Relaxed structures: P-3m1 ZrSe2(0001) on I4/mmm Sr4As2O(001)

9 cells of ZrSe2(0001) on 5 of Sr4As2O(001), with [1-100] along [1-10]; the film is strained by +4.1% and +0.1% in the plane and −1.0% along its normal. The learned potential PET-MAD placed the film on the substrate, for up to three pairs of terminations. DFT then relaxed up to 6 Å on each side of the interface, with the rest of the substrate held and the rest of the film rigid, and the same atoms of each slab alone.

The interface (30 As, 15 O, 72 Se, 60 Sr and 36 Zr atoms), relaxed in r2SCAN+rVV10:
213
Lattice="4.8388 4.8388 0 -14.5165 9.6777 0 0 0 60.48" pbc="T T F"
Sr 0.001 0.007 7.195
Sr -4.838 4.846 7.195
Sr 0.001 4.846 7.195
Sr -9.676 9.684 7.195
Sr -4.838 9.684 7.195
As -2.423 2.415 7.728
As 2.416 2.415 7.728
As -7.262 7.254 7.728
As -2.423 7.254 7.728
As -7.262 12.093 7.728
O -4.839 4.838 9.799
O 0 4.838 9.799
O 4.839 4.838 9.799
O -9.678 9.676 9.799
O -4.839 9.676 9.799
Sr -0.003 2.42 9.927
Sr -2.421 4.838 9.925
Sr 2.418 4.838 9.925
Sr -9.68 7.259 9.927
Sr -4.841 7.259 9.927
Sr -0.003 7.259 9.927
Sr -12.098 9.677 9.925
Sr -7.26 9.677 9.925
Sr -2.421 9.677 9.925
Sr -9.68 12.098 9.927
As -2.419 2.419 12.184
As 2.419 2.419 12.184
As -7.258 7.258 12.184
As -2.419 7.258 12.184
As -7.258 12.097 12.184
Sr 0 0 12.793
Sr -4.839 4.839 12.793
Sr 0 4.839 12.793
Sr -9.678 9.678 12.793
Sr -4.839 9.678 12.793
Sr -2.419 2.419 15.296
Sr 2.419 2.419 15.296
Sr -7.258 7.258 15.296
Sr -2.419 7.258 15.296
Sr -7.258 12.097 15.296
As 0 0 15.905
As -4.839 4.839 15.905
As 0 4.839 15.905
As -9.678 9.678 15.905
As -4.839 9.678 15.905
O -2.419 2.419 18.12
Sr 0 2.419 18.12
O 2.419 2.419 18.12
Sr -7.258 4.839 18.12
Sr -2.419 4.839 18.12
Sr 2.419 4.839 18.12
Sr -9.678 7.258 18.12
O -7.258 7.258 18.12
Sr -4.839 7.258 18.12
O -2.419 7.258 18.12
Sr 0 7.258 18.12
Sr -12.097 9.678 18.12
Sr -7.258 9.678 18.12
Sr -9.678 12.097 18.12
O -7.258 12.097 18.12
As 0 0 20.335
As -4.839 4.839 20.335
As 0 4.839 20.335
As -9.678 9.678 20.335
As -4.839 9.678 20.335
Sr -2.419 2.419 20.944
Sr 2.419 2.419 20.944
Sr -7.258 7.258 20.944
Sr -2.419 7.258 20.944
Sr -7.258 12.097 20.944
Sr 0 0 23.447
Sr -4.839 4.839 23.447
Sr 0 4.839 23.447
Sr -9.678 9.678 23.447
Sr -4.839 9.678 23.447
As -2.419 2.419 24.056
As 2.419 2.419 24.056
As -7.258 7.258 24.056
As -2.419 7.258 24.056
As -7.258 12.097 24.056
O 4.838 4.837 26.001
O -9.672 9.68 26.047
O -4.837 9.673 26
O -4.837 4.842 26.055
O 0.005 4.839 26.06
Sr -0.005 2.417 26.228
Sr -2.42 4.854 26.247
Sr -9.673 7.253 26.235
Sr 0.016 7.257 26.247
Sr -12.099 9.681 26.24
Sr -2.42 9.672 26.23
Sr 2.43 4.831 26.297
Sr -4.847 7.266 26.298
Sr -7.252 9.681 26.329
Sr -9.674 12.101 26.336
As -2.414 2.449 28.412
As 2.378 2.41 28.426
As -7.271 7.22 28.427
As -2.389 7.263 28.413
As -7.221 12.127 28.43
Sr -4.86 4.749 29.288
Sr -0.08 4.805 29.28
Sr 0.103 0.247 29.443
Sr -9.82 9.49 29.366
Sr -4.591 9.764 29.438
Se -0.405 2.765 31.827
Se -3.081 5.465 31.843
Se 0.662 6.562 31.843
Se -2.039 9.238 31.832
Se -12.217 9.758 31.849
Se 3.345 3.835 31.862
Se -9.561 7.103 31.852
Se -5.806 8.148 31.865
Se -8.461 10.856 31.88
Zr 1.751 2.252 33.445
Zr -4.698 3.864 33.442
Zr -0.939 4.944 33.441
Zr 2.822 6.005 33.43
Zr -7.39 6.554 33.45
Zr -3.636 7.626 33.434
Zr -10.071 9.251 33.482
Zr -6.318 10.316 33.461
Zr -9.004 13.002 33.456
Se 0.158 0.674 34.946
Se -2.536 3.337 34.943
Se 1.23 4.424 34.948
Se -1.466 7.105 34.944
Se -5.218 6.034 34.951
Se -7.905 8.715 34.973
Se -4.13 9.801 34.95
Se -10.606 11.417 34.971
Se -6.838 12.484 34.971
Se -0.357 2.836 37.998
Se 3.406 3.911 37.998
Se -3.045 5.524 37.998
Se 0.718 6.599 37.998
Se -9.497 7.137 37.998
Se -5.734 8.212 37.998
Se -1.97 9.287 37.998
Se -12.186 9.825 37.998
Se -8.422 10.9 37.998
Zr 1.803 2.312 39.532
Zr -4.648 3.925 39.532
Zr -0.885 5 39.532
Zr 2.879 6.075 39.532
Zr -7.337 6.613 39.532
Zr -3.573 7.688 39.532
Zr -10.025 9.301 39.532
Zr -6.261 10.377 39.532
Zr -8.95 13.065 39.532
Se 0.199 0.709 41.064
Se -2.49 3.398 41.064
Se 1.274 4.473 41.064
Se -5.178 6.086 41.064
Se -1.414 7.161 41.064
Se -7.866 8.774 41.064
Se -4.103 9.849 41.064
Se -10.554 11.462 41.064
Se -6.791 12.538 41.064
Se -0.357 2.836 44.128
Se 3.406 3.911 44.128
Se -3.045 5.524 44.128
Se 0.718 6.599 44.128
Se -9.497 7.137 44.128
Se -5.734 8.212 44.128
Se -1.97 9.287 44.128
Se -12.186 9.825 44.128
Se -8.422 10.9 44.128
Zr 1.803 2.312 45.662
Zr -4.648 3.925 45.662
Zr -0.885 5 45.662
Zr 2.879 6.075 45.662
Zr -7.337 6.613 45.662
Zr -3.573 7.688 45.662
Zr -10.025 9.301 45.662
Zr -6.261 10.377 45.662
Zr -8.95 13.065 45.662
Se 0.199 0.709 47.194
Se -2.49 3.398 47.194
Se 1.274 4.473 47.194
Se -5.178 6.086 47.194
Se -1.414 7.161 47.194
Se -7.866 8.774 47.194
Se -4.103 9.849 47.194
Se -10.554 11.462 47.194
Se -6.791 12.538 47.194
Se -0.335 2.873 50.22
Se 3.428 3.948 50.22
Se -3.023 5.561 50.22
Se 0.74 6.637 50.22
Se -9.475 7.174 50.22
Se -5.712 8.249 50.22
Se -1.948 9.325 50.22
Se -12.164 9.863 50.22
Se -8.4 10.938 50.22
Zr 1.823 2.341 51.741
Zr -4.628 3.954 51.741
Zr -0.865 5.03 51.741
Zr 2.899 6.105 51.741
Zr -7.316 6.643 51.741
Zr -3.553 7.718 51.741
Zr -10.005 9.331 51.741
Zr -6.241 10.406 51.741
Zr -8.929 13.094 51.741
Se 0.226 0.748 53.262
Se -2.462 3.436 53.262
Se 1.302 4.511 53.262
Se -5.15 6.125 53.262
Se -1.386 7.2 53.262
Se -11.602 7.737 53.262
Se -7.838 8.813 53.262
Se -4.075 9.888 53.262
Se -10.526 11.501 53.262

The strained slab of P-3m1 ZrSe2(0001) alone (72 Se and 36 Zr atoms), relaxed in r2SCAN+rVV10:
108
Lattice="4.8388 4.8388 0 -14.5165 9.6777 0 0 0 34.56" pbc="T T F"
Se -0.389 2.809 6.618
Se 3.375 3.884 6.617
Se -3.075 5.496 6.616
Se 0.687 6.572 6.618
Se -9.529 7.111 6.615
Se -5.765 8.185 6.615
Se -2.002 9.261 6.614
Se -12.217 9.799 6.615
Se -8.453 10.875 6.615
Zr 1.774 2.278 8.141
Zr -4.677 3.89 8.141
Zr -0.915 4.966 8.146
Zr 2.85 6.041 8.144
Zr -7.366 6.576 8.141
Zr -3.603 7.654 8.141
Zr -10.055 9.265 8.14
Zr -6.292 10.341 8.141
Zr -8.978 13.03 8.142
Se 0.172 0.683 9.663
Se -2.518 3.371 9.665
Se 1.248 4.446 9.664
Se -5.205 6.059 9.662
Se -1.442 7.135 9.664
Se -7.893 8.748 9.662
Se -4.13 9.822 9.662
Se -10.581 11.436 9.663
Se -6.817 12.511 9.663
Se -0.354 2.841 12.682
Se 3.41 3.917 12.682
Se -3.042 5.53 12.682
Se 0.722 6.605 12.682
Se -9.494 7.143 12.682
Se -5.73 8.218 12.682
Se -1.967 9.293 12.682
Se -12.182 9.831 12.682
Se -8.418 10.906 12.682
Zr 1.807 2.318 14.216
Zr -4.645 3.93 14.216
Zr -0.881 5.006 14.216
Zr 2.882 6.081 14.216
Zr -7.333 6.619 14.216
Zr -3.569 7.694 14.216
Zr -10.021 9.307 14.216
Zr -6.258 10.382 14.216
Zr -8.946 13.071 14.216
Se 0.202 0.715 15.748
Se -2.486 3.403 15.748
Se 1.278 4.479 15.748
Se -5.174 6.092 15.748
Se -1.411 7.167 15.748
Se -7.863 8.78 15.748
Se -4.099 9.855 15.748
Se -10.551 11.468 15.748
Se -6.787 12.543 15.748
Se -0.354 2.841 18.812
Se 3.41 3.917 18.812
Se -3.042 5.53 18.812
Se 0.722 6.605 18.812
Se -9.494 7.143 18.812
Se -5.73 8.218 18.812
Se -1.967 9.293 18.812
Se -12.182 9.831 18.812
Se -8.418 10.906 18.812
Zr 1.807 2.318 20.346
Zr -4.645 3.93 20.346
Zr -0.881 5.006 20.346
Zr 2.882 6.081 20.346
Zr -7.333 6.619 20.346
Zr -3.569 7.694 20.346
Zr -10.021 9.307 20.346
Zr -6.258 10.382 20.346
Zr -8.946 13.071 20.346
Se 0.202 0.715 21.878
Se -2.486 3.403 21.878
Se 1.278 4.479 21.878
Se -5.174 6.092 21.878
Se -1.411 7.167 21.878
Se -7.863 8.78 21.878
Se -4.099 9.855 21.878
Se -10.551 11.468 21.878
Se -6.787 12.543 21.878
Se -0.331 2.879 24.904
Se 3.432 3.954 24.904
Se -3.02 5.567 24.904
Se 0.744 6.642 24.904
Se -9.472 7.18 24.904
Se -5.708 8.255 24.904
Se -1.944 9.331 24.904
Se -12.16 9.868 24.904
Se -8.396 10.944 24.904
Zr 1.827 2.347 26.425
Zr -4.625 3.96 26.425
Zr -0.861 5.035 26.425
Zr 2.902 6.111 26.425
Zr -7.313 6.648 26.425
Zr -3.549 7.724 26.425
Zr -10.001 9.337 26.425
Zr -6.237 10.412 26.425
Zr -8.926 13.1 26.425
Se 0.23 0.754 27.946
Se -2.458 3.442 27.946
Se 1.305 4.517 27.946
Se -5.146 6.13 27.946
Se -1.383 7.206 27.946
Se -11.598 7.743 27.946
Se -7.835 8.819 27.946
Se -4.071 9.894 27.946
Se -10.523 11.507 27.946
